Relaxed structures from a DFT study of V on Si's site at the 90° Shockley partial in Si (Fd-3m)

They can include metastable forms and reference structures, such as a clean host or a free molecule. Learned potentials proposed many of the starting structures, and made any amorphous part.

The defect in the dipole's cell (Si575V, net moment 1 μB), relaxed in r2SCAN:
576
Lattice="18.8602 -18.9094 0.0129 21.0645 18.9094 -0.0214 0 0 15.3992" pbc="T T T"
Si 19.629 -16.15 0.011
Si 21.818 -15.347 0.015
Si 15.048 -13.017 0.008
Si 21.733 -12.99 0.012
Si 17.274 -12.214 0.012
Si 23.919 -12.16 0.012
Si 10.545 -9.87 0.015
Si 17.256 -9.846 0.011
Si 23.9 -9.817 0.01
Si 19.484 -9.056 0.011
Si 19.525 -6.695 0.013
Si 26.137 -6.693 0.005
Si 8.26 -5.881 0.009
Si 15.073 -5.899 0.006
Si 21.755 -5.901 0.011
Si 28.35 -5.931 0.027
Si 28.406 -3.585 0.047
Si 15.176 -3.532 0.006
Si 21.871 -3.543 0.013
Si 3.675 -2.755 0.015
Si 17.453 -2.759 0.008
Si 24.108 -2.747 0.006
Si 17.753 -0.41 0.017
Si 1.069 0.397 0.017
Si 19.995 0.395 0.004
Si 20.264 2.746 0.012
Si 26.994 2.714 0.004
Si 33.96 2.671 -0.01
Si 7.335 2.791 0.001
Si 13.744 2.891 0.018
Si 29.297 3.441 0.039
Si 22.511 3.545 0.016
Si 36.18 3.523 -0.009
Si 15.955 3.599 0.01
Si 29.345 5.837 0.033
Si 16.016 5.934 0.009
Si 22.617 5.903 0.009
Si 31.594 6.635 0
Si 18.227 6.705 0.005
Si 24.86 6.683 0.015
Si 24.891 9.05 0.005
Si 11.642 9.059 -0.011
Si 18.249 9.051 0.002
Si 13.849 9.815 0.022
Si 20.455 9.848 -0.002
Si 27.126 9.834 0.014
Si 13.829 12.146 0.049
Si 20.42 12.204 -0.009
Si 27.102 12.209 -0.001
Si 22.628 12.997 -0.009
Si 22.532 15.355 -0.015
Si 30.59 -2.771 0.059
Si 3.337 -0.397 0.075
Si 7.626 0.428 0.07
Si 13.353 0.609 0.266
Si 31.266 -0.578 0.826
Si 11.137 0.614 1.256
Si 33.436 -0.625 1.737
Si 11.724 -3.424 1.806
Si 10.576 2.865 1.76
Si 16.299 -16.152 1.925
Si 18.505 -15.351 1.935
Si 18.411 -12.993 1.933
Si 25.02 -12.958 1.922
Si 13.888 -12.261 1.934
Si 20.621 -12.201 1.934
Si 13.89 -9.867 1.928
Si 20.595 -9.844 1.933
Si 27.188 -9.817 1.907
Si 16.131 -9.065 1.938
Si 29.407 -9.096 1.926
Si 9.429 -9.04 1.942
Si 22.804 -9.043 1.936
Si 29.407 -6.775 1.934
Si 16.171 -6.688 1.942
Si 22.839 -6.692 1.936
Si 9.436 -6.635 1.929
Si 18.42 -5.909 1.939
Si 25.055 -5.908 1.93
Si 11.69 -5.824 1.869
Si 25.15 -3.556 1.936
Si 4.831 -3.531 1.943
Si 18.53 -3.545 1.944
Si 33.775 -2.924 1.925
Si 20.784 -2.752 1.936
Si 14.064 -2.703 1.911
Si 21.047 -0.4 1.935
Si 27.61 -0.423 1.932
Si 23.31 0.398 1.904
Si 37.654 0.393 1.862
Si 16.971 2.749 1.939
Si 23.611 2.747 1.939
Si 4.067 2.763 1.93
Si 32.713 3.373 1.922
Si 19.196 3.541 1.939
Si 25.896 3.507 1.945
Si 6.22 3.609 1.903
Si 12.711 3.726 1.923
Si 32.712 5.792 1.919
Si 19.299 5.896 1.931
Si 25.979 5.881 1.937
Si 12.733 6.033 1.93
Si 14.95 6.73 1.934
Si 21.521 6.697 1.933
Si 8.339 6.769 1.862
Si 28.262 9.039 1.941
Si 14.956 9.056 1.939
Si 21.556 9.056 1.926
Si 17.153 9.842 1.924
Si 23.779 9.849 1.927
Si 17.118 12.185 1.915
Si 23.754 12.214 1.92
Si 19.307 12.99 1.913
Si 25.977 13.013 1.923
Si 19.204 15.342 1.897
Si 21.389 16.146 1.903
Si 21.043 18.502 1.895
Si 31.587 -5.974 1.987
Si 31.571 -3.628 2.026
Si 27.365 -2.781 1.966
Si 7.056 -2.704 1.954
Si 14.537 -0.375 2.013
Si 4.47 0.416 1.994
Si 16.759 0.395 1.967
Si 30.363 2.648 2.025
Si 28.239 6.642 1.967
Si 6.784 -0.338 2.104
Si 29.804 0.337 2.372
Si 11.237 -0.342 3.466
Si 34.322 0.354 3.706
Si 9.463 3.682 3.695
Si 26.089 -9.071 3.84
Si 12.777 -9.031 3.845
Si 12.796 -6.631 3.825
Si 10.662 -2.649 3.755
Si 36.602 -0.415 3.786
Si 1.074 0.403 3.824
Si 26.525 0.372 3.828
Si 33.984 2.712 3.821
Si 13.685 2.779 3.83
Si 36.206 3.535 3.828
Si 9.447 6.007 3.764
Si 18.24 9.032 3.845
Si 20.445 9.837 3.849
Si 20.413 12.194 3.838
Si 27.144 12.261 3.846
Si 22.618 12.989 3.84
Si 22.516 15.346 3.83
Si 18.115 16.143 3.829
Si 19.632 -16.146 3.86
Si 21.821 -15.344 3.866
Si 15.062 -13.009 3.854
Si 21.726 -12.993 3.86
Si 17.285 -12.213 3.859
Si 23.92 -12.195 3.857
Si 10.547 -9.869 3.862
Si 23.889 -9.852 3.856
Si 17.263 -9.848 3.858
Si 19.488 -9.06 3.859
Si 19.527 -6.7 3.86
Si 26.096 -6.743 3.853
Si 28.311 -6.039 3.854
Si 15.06 -5.871 3.865
Si 21.751 -5.904 3.86
Si 8.323 -5.8 3.863
Si 28.336 -3.731 3.867
Si 34.833 -3.634 3.874
Si 15.137 -3.494 3.872
Si 21.859 -3.549 3.86
Si 8.31 -3.385 3.853
Si 3.651 -2.761 3.856
Si 24.085 -2.757 3.858
Si 17.433 -2.745 3.872
Si 3.314 -0.403 3.857
Si 17.731 -0.396 3.933
Si 24.307 -0.402 3.853
Si 13.437 0.422 3.906
Si 20.001 0.395 3.893
Si 20.271 2.747 3.866
Si 26.983 2.705 3.894
Si 7.288 2.893 3.855
Si 15.905 3.543 3.859
Si 22.518 3.544 3.862
Si 29.351 5.83 3.916
Si 15.996 5.893 3.855
Si 22.625 5.908 3.857
Si 31.605 6.636 3.852
Si 18.209 6.681 3.853
Si 24.869 6.693 3.857
Si 11.641 6.769 3.851
Si 11.639 9.088 3.856
Si 24.907 9.068 3.851
Si 13.853 9.822 3.859
Si 27.146 9.87 3.856
Si 13.839 12.151 3.876
Si 16.028 12.939 3.856
Si 30.468 -2.86 3.99
Si 29.318 3.431 3.977
Si 7.695 0.603 4.122
Si 29.893 -0.626 4.557
Si 9.901 0.605 5.122
Si 27.701 -0.612 5.581
Si 10.44 2.849 5.628
Si 11.715 -3.433 5.74
Si 33.445 -0.435 5.698
Si 37.716 0.402 5.706
Si 8.351 6.745 5.714
Si 21.109 18.512 5.742
Si 16.295 -16.152 5.781
Si 18.502 -15.355 5.788
Si 18.409 -12.996 5.788
Si 25.016 -12.946 5.796
Si 13.94 -12.204 5.781
Si 20.618 -12.208 5.788
Si 20.587 -9.852 5.787
Si 13.916 -9.829 5.77
Si 27.193 -9.831 5.76
Si 22.795 -9.06 5.782
Si 29.399 -9.07 5.792
Si 9.429 -9.043 5.788
Si 16.153 -9.047 5.782
Si 16.187 -6.68 5.78
Si 22.821 -6.714 5.786
Si 29.401 -6.748 5.798
Si 9.435 -6.642 5.785
Si 31.608 -6.014 5.818
Si 18.433 -5.905 5.785
Si 25.032 -5.944 5.78
Si 11.685 -5.83 5.764
Si 31.591 -3.693 5.846
Si 25.096 -3.609 5.787
Si 4.812 -3.543 5.776
Si 18.545 -3.547 5.787
Si 27.305 -2.899 5.776
Si 20.796 -2.751 5.79
Si 33.715 -2.802 5.764
Si 7.024 -2.705 5.768
Si 14.027 -2.697 5.822
Si 21.082 -0.401 5.81
Si 4.296 0.407 5.817
Si 23.322 0.405 5.803
Si 16.956 2.744 5.79
Si 4.066 2.772 5.78
Si 23.602 2.755 5.794
Si 19.189 3.535 5.787
Si 25.874 3.531 5.796
Si 32.86 3.514 5.782
Si 6.226 3.628 5.799
Si 12.655 3.579 5.756
Si 12.7 5.925 5.762
Si 19.295 5.894 5.781
Si 25.971 5.899 5.789
Si 32.783 5.886 5.772
Si 14.915 6.684 5.774
Si 21.52 6.69 5.781
Si 28.225 6.675 5.808
Si 14.94 9.022 5.775
Si 21.553 9.051 5.774
Si 28.256 9.059 5.786
Si 17.148 9.803 5.771
Si 23.776 9.841 5.775
Si 17.131 12.142 5.763
Si 23.747 12.206 5.766
Si 19.31 12.983 5.763
Si 25.967 13.003 5.767
Si 19.226 15.34 5.753
Si 21.409 16.148 5.759
Si 6.512 -0.372 5.88
Si 16.604 0.402 5.86
Si 30.637 2.689 5.879
Si 14.277 -0.337 5.953
Si 31.269 0.383 6.114
Si 9.808 -0.373 7.309
Si 10.409 -2.68 7.596
Si 26.802 0.338 7.602
Si 34.524 0.37 7.598
Si 9.459 3.673 7.588
Si 9.437 5.996 7.642
Si 19.627 -16.149 7.719
Si 21.818 -15.349 7.719
Si 15.068 -12.996 7.713
Si 21.731 -12.991 7.714
Si 17.289 -12.202 7.716
Si 23.917 -12.162 7.713
Si 10.55 -9.859 7.715
Si 17.263 -9.836 7.713
Si 23.898 -9.82 7.71
Si 19.49 -9.051 7.714
Si 12.787 -9.05 7.697
Si 26.106 -9.04 7.687
Si 12.819 -6.664 7.676
Si 19.528 -6.69 7.716
Si 26.132 -6.7 7.703
Si 8.259 -5.879 7.708
Si 15.077 -5.895 7.708
Si 21.757 -5.899 7.715
Si 28.346 -5.939 7.721
Si 28.397 -3.596 7.727
Si 34.83 -3.646 7.655
Si 8.184 -3.506 7.696
Si 15.179 -3.529 7.709
Si 21.869 -3.54 7.72
Si 3.676 -2.753 7.719
Si 17.457 -2.756 7.714
Si 24.106 -2.749 7.714
Si 17.764 -0.408 7.729
Si 24.479 -0.407 7.676
Si 36.728 -0.413 7.652
Si 1.066 0.397 7.739
Si 20.011 0.394 7.724
Si 20.265 2.746 7.716
Si 27.028 2.702 7.684
Si 34.013 2.705 7.708
Si 7.332 2.791 7.7
Si 13.742 2.891 7.718
Si 29.334 3.446 7.736
Si 22.512 3.543 7.718
Si 36.22 3.548 7.701
Si 15.952 3.601 7.709
Si 29.36 5.843 7.716
Si 16.014 5.936 7.705
Si 22.616 5.903 7.71
Si 31.61 6.649 7.697
Si 11.642 6.737 7.683
Si 18.225 6.704 7.706
Si 24.858 6.683 7.713
Si 18.249 9.049 7.703
Si 11.642 9.06 7.689
Si 24.89 9.051 7.704
Si 13.858 9.793 7.702
Si 20.454 9.849 7.698
Si 27.122 9.842 7.708
Si 13.848 12.116 7.712
Si 20.421 12.204 7.693
Si 27.099 12.216 7.696
Si 16.032 12.928 7.674
Si 22.628 12.999 7.694
Si 22.533 15.357 7.69
Si 18.117 16.132 7.671
Si 30.613 -2.878 7.802
Si 3.335 -0.395 7.785
Si 7.62 0.428 7.769
Si 13.351 0.608 7.966
Si 31.192 -0.636 8.244
Si 11.134 0.613 8.955
Si 33.345 -0.624 9.345
Si 11.723 -3.423 9.506
Si 10.575 2.864 9.46
Si 16.302 -16.154 9.646
Si 18.506 -15.35 9.645
Si 18.413 -12.992 9.64
Si 25.019 -12.959 9.624
Si 13.894 -12.253 9.637
Si 20.622 -12.199 9.638
Si 13.894 -9.861 9.63
Si 20.598 -9.842 9.636
Si 27.186 -9.821 9.609
Si 16.135 -9.061 9.64
Si 29.401 -9.097 9.628
Si 9.431 -9.036 9.641
Si 22.808 -9.039 9.637
Si 29.404 -6.776 9.634
Si 16.175 -6.685 9.644
Si 22.846 -6.688 9.638
Si 9.436 -6.632 9.629
Si 18.425 -5.905 9.643
Si 25.063 -5.903 9.631
Si 11.69 -5.822 9.569
Si 4.831 -3.531 9.646
Si 18.537 -3.541 9.65
Si 25.165 -3.55 9.64
Si 33.777 -2.914 9.594
Si 14.063 -2.702 9.611
Si 20.794 -2.748 9.646
Si 21.097 -0.399 9.647
Si 23.39 0.389 9.623
Si 37.66 0.391 9.632
Si 23.627 2.744 9.631
Si 4.067 2.762 9.633
Si 16.968 2.754 9.639
Si 32.736 3.391 9.627
Si 19.195 3.543 9.64
Si 25.911 3.497 9.627
Si 6.22 3.608 9.605
Si 12.709 3.726 9.622
Si 32.72 5.806 9.619
Si 19.297 5.897 9.632
Si 25.985 5.875 9.627
Si 12.732 6.033 9.63
Si 14.949 6.729 9.632
Si 21.52 6.697 9.633
Si 28.239 6.655 9.644
Si 8.338 6.765 9.563
Si 28.261 9.048 9.629
Si 14.956 9.055 9.637
Si 21.554 9.057 9.626
Si 17.153 9.84 9.625
Si 23.778 9.85 9.627
Si 17.118 12.182 9.619
Si 23.754 12.214 9.621
Si 19.307 12.988 9.617
Si 25.977 13.013 9.625
Si 19.206 15.338 9.607
Si 21.39 16.145 9.613
Si 21.048 18.501 9.634
Si 31.619 -6.086 9.67
Si 31.637 -3.784 9.673
Si 27.388 -2.78 9.658
Si 7.056 -2.704 9.655
Si 14.535 -0.374 9.713
Si 27.677 -0.429 9.65
Si 4.471 0.416 9.701
Si 16.755 0.399 9.668
Si 30.393 2.676 9.718
Si 6.786 -0.338 9.806
Si 29.907 0.351 9.87
Si 11.236 -0.342 11.164
Si 34.12 0.275 11.449
Si 9.464 3.68 11.395
Si 26.099 -9.055 11.542
Si 12.775 -9.031 11.546
Si 12.796 -6.631 11.525
Si 10.661 -2.649 11.454
Si 36.486 -0.432 11.501
Si 1.086 0.404 11.544
Si 33.938 2.661 11.54
Si 13.685 2.78 11.529
Si 36.169 3.509 11.537
Si 9.447 6.005 11.464
Si 24.873 6.689 11.55
Si 18.237 9.033 11.547
Si 24.908 9.065 11.546
Si 20.411 12.193 11.543
Si 27.145 12.257 11.545
Si 22.617 12.986 11.543
Si 22.514 15.343 11.536
Si 18.098 16.142 11.53
Si 19.636 -16.146 11.567
Si 21.824 -15.34 11.569
Si 15.043 -13.029 11.559
Si 21.731 -12.988 11.563
Si 17.271 -12.223 11.562
Si 23.925 -12.187 11.558
Si 10.547 -9.868 11.562
Si 17.259 -9.855 11.56
Si 23.898 -9.841 11.558
Si 19.487 -9.061 11.561
Si 19.533 -6.699 11.562
Si 26.118 -6.72 11.555
Si 28.333 -5.997 11.56
Si 15.059 -5.871 11.566
Si 21.761 -5.898 11.563
Si 8.323 -5.801 11.563
Si 28.377 -3.671 11.574
Si 34.812 -3.623 11.566
Si 15.136 -3.494 11.572
Si 21.881 -3.541 11.565
Si 8.311 -3.386 11.553
Si 30.591 -2.983 11.6
Si 3.65 -2.764 11.561
Si 17.432 -2.744 11.572
Si 24.117 -2.744 11.566
Si 3.322 -0.405 11.568
Si 17.735 -0.395 11.628
Si 24.424 -0.397 11.583
Si 13.434 0.423 11.604
Si 20.01 0.395 11.585
Si 26.695 0.367 11.611
Si 20.276 2.747 11.562
Si 26.993 2.721 11.587
Si 7.29 2.892 11.556
Si 15.902 3.549 11.56
Si 22.526 3.542 11.555
Si 29.289 3.481 11.643
Si 15.993 5.9 11.559
Si 22.628 5.906 11.552
Si 29.342 5.86 11.591
Si 31.6 6.638 11.551
Si 18.208 6.684 11.554
Si 11.64 6.768 11.552
Si 11.637 9.087 11.557
Si 13.858 9.801 11.57
Si 20.444 9.837 11.55
Si 27.148 9.866 11.554
Si 13.846 12.12 11.594
Si 16.019 12.945 11.553
Si 7.7 0.602 11.822
Si 30.521 -0.678 11.905
Si 9.905 0.606 12.824
Si 10.442 2.85 13.328
Si 11.714 -3.434 13.44
Si 27.95 -0.504 13.438
Si 32.994 -0.506 13.405
Si 37.664 0.386 13.389
Si 8.352 6.744 13.414
Si 21.078 18.507 13.436
Si 16.279 -16.163 13.479
Si 18.49 -15.359 13.487
Si 18.405 -12.999 13.488
Si 25.018 -12.946 13.496
Si 13.903 -12.238 13.481
Si 20.617 -12.204 13.488
Si 13.9 -9.852 13.469
Si 20.594 -9.845 13.487
Si 27.191 -9.833 13.461
Si 16.139 -9.062 13.481
Si 29.395 -9.072 13.491
Si 9.428 -9.046 13.489
Si 22.805 -9.045 13.482
Si 29.394 -6.752 13.502
Si 16.181 -6.69 13.479
Si 22.845 -6.693 13.486
Si 9.434 -6.644 13.485
Si 31.6 -6.037 13.533
Si 18.428 -5.911 13.483
Si 25.062 -5.906 13.481
Si 11.683 -5.832 13.463
Si 18.543 -3.551 13.483
Si 25.168 -3.558 13.486
Si 4.815 -3.548 13.476
Si 20.797 -2.752 13.485
Si 27.392 -2.798 13.498
Si 33.694 -2.791 13.46
Si 7.026 -2.707 13.469
Si 14.024 -2.697 13.52
Si 21.087 -0.402 13.497
Si 4.311 0.408 13.517
Si 23.332 0.404 13.487
Si 30.483 2.62 13.528
Si 16.957 2.746 13.487
Si 4.071 2.772 13.48
Si 23.604 2.756 13.49
Si 32.759 3.436 13.479
Si 19.192 3.536 13.482
Si 25.872 3.536 13.494
Si 6.229 3.629 13.499
Si 12.656 3.58 13.456
Si 32.739 5.832 13.473
Si 12.701 5.925 13.462
Si 19.296 5.895 13.479
Si 25.969 5.901 13.486
Si 14.915 6.688 13.484
Si 21.523 6.689 13.478
Si 28.225 6.67 13.509
Si 14.937 9.027 13.495
Si 21.554 9.049 13.473
Si 28.255 9.055 13.487
Si 17.144 9.809 13.473
Si 23.779 9.837 13.473
Si 17.12 12.15 13.464
Si 23.749 12.202 13.465
Si 19.303 12.985 13.465
Si 25.97 12.997 13.468
Si 19.208 15.341 13.454
Si 21.395 16.146 13.459
Si 31.599 -3.724 13.561
Si 6.521 -0.373 13.581
Si 14.273 -0.336 13.649
Si 16.598 0.403 13.551
V 30.438 0.178 14.06
Si 9.812 -0.373 15.011
Si 34.353 0.321 15.211
Si 10.41 -2.681 15.296
Si 36.62 -0.416 15.305
Si 26.731 0.357 15.323
Si 9.461 3.674 15.288
Si 9.438 5.996 15.341
Si 12.781 -9.057 15.396
Si 26.108 -9.034 15.386
Si 12.816 -6.67 15.374
Si 34.803 -3.639 15.36
Si 8.185 -3.508 15.396
Si 24.432 -0.402 15.384
Si 11.643 6.737 15.382
Si 16.018 12.936 15.376
Si 18.092 16.139 15.369
